Relaxed structures: Fm-3m Rb2Te(111) on P-3m1 SrZn2P2(0001)

3 cells of Rb2Te(111) on 7 of SrZn2P2(0001), with [1-21] along [5-4-10]; the film is strained by +3.5% and +3.5% in the plane and −2.8% along its normal. The learned potential PET-MAD placed the film on the substrate, for up to three pairs of terminations. DFT then relaxed up to 6 Å on each side of the interface, with the rest of the substrate held and the rest of the film rigid, and the same atoms of each slab alone.

The interface (56 P, 24 Rb, 28 Sr, 12 Te and 56 Zn atoms), relaxed in r2SCAN+rVV10:
176
Lattice="-2.034 10.5691 0 -8.1361 -7.0461 0 0 0 57.6" pbc="T T F"
Zn -8.138 -2.347 6.628
Zn -4.07 -2.347 6.628
Zn -6.104 1.176 6.628
Zn -2.036 1.176 6.628
Zn -8.138 4.699 6.628
Zn -4.07 4.699 6.628
Zn -2.036 8.222 6.628
P -8.139 -4.697 6.975
P -6.105 -1.174 6.975
P -2.037 -1.174 6.975
P -8.139 2.349 6.975
P -4.071 2.349 6.975
P -6.105 5.872 6.975
P -2.037 5.872 6.975
Sr -6.104 -3.522 9.041
Sr -8.138 0.001 9.041
Sr -4.07 0.001 9.041
Sr -0.002 0.001 9.041
Sr -6.104 3.524 9.041
Sr -2.036 3.524 9.041
Sr -4.07 7.047 9.041
P -8.137 -2.349 10.976
P -4.069 -2.349 10.976
P -6.103 1.174 10.976
P -2.035 1.174 10.976
P -8.137 4.697 10.976
P -4.069 4.697 10.976
P -2.035 8.22 10.976
Zn -8.136 -4.697 11.64
Zn -6.102 -1.174 11.64
Zn -2.034 -1.174 11.64
Zn -8.136 2.349 11.64
Zn -4.068 2.349 11.64
Zn -6.102 5.872 11.64
Zn -2.034 5.872 11.64
Zn -8.136 -2.349 13.483
Zn -4.068 -2.349 13.483
Zn -6.102 1.174 13.483
Zn -2.034 1.174 13.483
Zn -8.136 4.697 13.483
Zn -4.068 4.697 13.483
Zn -2.034 8.22 13.483
P -8.136 -4.697 14.15
P -6.102 -1.174 14.15
P -2.034 -1.174 14.15
P -8.136 2.349 14.15
P -4.068 2.349 14.15
P -6.102 5.872 14.15
P -2.034 5.872 14.15
Sr -6.102 -3.523 16.101
Sr -8.136 0 16.101
Sr -4.068 0 16.101
Sr 0 0 16.101
Sr -6.102 3.523 16.101
Sr -2.034 3.523 16.101
Sr -4.068 7.046 16.101
P -8.136 -2.349 18.052
P -4.068 -2.349 18.052
P -6.102 1.174 18.052
P -2.034 1.174 18.052
P -8.136 4.697 18.052
P -4.068 4.697 18.052
P -2.034 8.22 18.052
Zn -8.136 -4.697 18.719
Zn -6.102 -1.174 18.719
Zn -2.034 -1.174 18.719
Zn -8.136 2.349 18.719
Zn -4.068 2.349 18.719
Zn -6.102 5.872 18.719
Zn -2.034 5.872 18.719
Zn -8.136 -2.349 20.562
Zn -4.068 -2.349 20.562
Zn -6.102 1.174 20.562
Zn -2.034 1.174 20.562
Zn -8.136 4.697 20.562
Zn -4.068 4.697 20.562
Zn -2.034 8.22 20.562
P -8.136 -4.697 21.229
P -6.102 -1.174 21.229
P -2.034 -1.174 21.229
P -8.136 2.349 21.229
P -4.068 2.349 21.229
P -6.102 5.872 21.229
P -2.034 5.872 21.229
Sr -6.102 -3.523 23.18
Sr -8.136 0 23.18
Sr -4.068 0 23.18
Sr 0 0 23.18
Sr -6.102 3.523 23.18
Sr -2.034 3.523 23.18
Sr -4.068 7.046 23.18
P -8.136 -2.349 25.131
P -4.068 -2.349 25.131
P -6.102 1.174 25.131
P -2.034 1.174 25.131
P -8.136 4.697 25.131
P -4.068 4.697 25.131
P -2.034 8.22 25.131
Zn -8.136 -4.697 25.798
Zn -6.102 -1.174 25.798
Zn -2.034 -1.174 25.798
Zn -8.136 2.349 25.798
Zn -4.068 2.349 25.798
Zn -6.102 5.872 25.798
Zn -2.034 5.872 25.798
Zn -8.136 -2.349 27.641
Zn -4.068 -2.349 27.641
Zn -6.102 1.174 27.641
Zn -2.034 1.174 27.641
Zn -8.136 4.697 27.641
Zn -4.068 4.697 27.641
Zn -2.034 8.22 27.641
P -8.146 -4.716 28.303
P -6.112 -1.157 28.303
P -2.025 -1.184 28.311
P -8.149 2.345 28.311
P -4.068 2.348 28.317
P -6.082 5.871 28.303
P -2.03 5.884 28.311
Sr -6.103 -3.524 30.144
Sr -4.031 -0.039 30.215
Sr -6.154 3.508 30.215
Sr -2.021 3.573 30.215
Sr -8.186 0.047 30.326
Sr -4.003 7.063 30.324
Sr -2.052 10.502 30.325
P -4.087 -2.395 32.193
P -8.09 -2.343 32.195
P -8.168 4.733 32.195
P -6.102 1.182 32.332
P -2.043 1.17 32.332
P -4.063 4.691 32.331
Zn -4.068 2.347 32.364
Zn -8.171 -4.675 32.505
Zn -6.064 -1.158 32.505
Zn -6.106 5.828 32.506
P -2.038 8.219 32.559
Zn -2.155 -1.203 33.073
Zn -8.101 2.463 33.075
Zn -1.953 5.779 33.075
Rb -6.106 -3.522 34.949
Rb -4.078 2.346 35.344
Te -3.262 -1.152 35.759
Te -7.512 3.391 35.759
Te -1.456 4.802 35.759
Rb -2.042 8.219 35.857
Rb -0.665 1.271 36.544
Rb -6.716 -0.072 36.555
Rb -4.853 5.84 36.561
Rb -3.407 -1.181 39.258
Rb -7.475 3.516 39.258
Rb -1.373 4.691 39.258
Te -6.797 -0.007 40.396
Te -0.695 1.167 40.396
Te -4.763 5.864 40.396
Rb -6.12 -3.529 41.535
Rb -4.086 2.343 41.535
Rb -2.052 8.214 41.535
Rb -6.797 -0.007 44.023
Rb -0.695 1.168 44.023
Rb -4.763 5.865 44.023
Te -6.119 -3.53 45.161
Te -4.085 2.341 45.161
Te -2.051 8.213 45.161
Rb -3.408 -1.18 46.3
Rb -7.476 3.517 46.3
Rb -1.374 4.691 46.3
Rb -6.129 -3.537 48.78
Rb -4.095 2.335 48.78
Rb -2.061 8.206 48.78
Te -3.407 -1.181 49.961
Te -7.475 3.516 49.961
Te -1.373 4.691 49.961
Rb -6.8 -0.006 51.027
Rb -0.698 1.169 51.027
Rb -4.766 5.866 51.027

The strained slab of Fm-3m Rb2Te(111) alone (24 Rb and 12 Te atoms), relaxed in r2SCAN+rVV10:
36
Lattice="-2.034 10.5691 0 -8.1361 -7.0461 0 0 0 30.24" pbc="T T F"
Rb -6.134 -3.527 6.898
Rb -4.101 2.343 6.878
Rb -2.062 8.215 6.893
Te -3.42 -1.183 7.942
Te -7.493 3.509 7.941
Te -1.394 4.693 7.941
Rb -6.813 -0.01 9.112
Rb -0.715 1.165 9.108
Rb -4.778 5.859 9.112
Rb -3.416 -1.189 11.594
Rb -7.485 3.508 11.594
Rb -1.382 4.683 11.594
Te -6.806 -0.015 12.732
Te -0.704 1.159 12.732
Te -4.772 5.856 12.732
Rb -6.13 -3.537 13.871
Rb -4.096 2.335 13.871
Rb -2.062 8.206 13.871
Rb -6.807 -0.015 16.358
Rb -0.705 1.16 16.358
Rb -4.772 5.857 16.358
Te -6.128 -3.538 17.496
Te -4.094 2.333 17.496
Te -2.06 8.205 17.496
Rb -3.418 -1.188 18.635
Rb -7.486 3.509 18.635
Rb -1.384 4.683 18.635
Rb -6.138 -3.545 21.115
Rb -4.104 2.327 21.115
Rb -2.07 8.198 21.115
Te -3.417 -1.189 22.297
Te -7.485 3.508 22.297
Te -1.383 4.683 22.297
Rb -6.81 -0.014 23.363
Rb -0.707 1.161 23.363
Rb -4.776 5.858 23.363
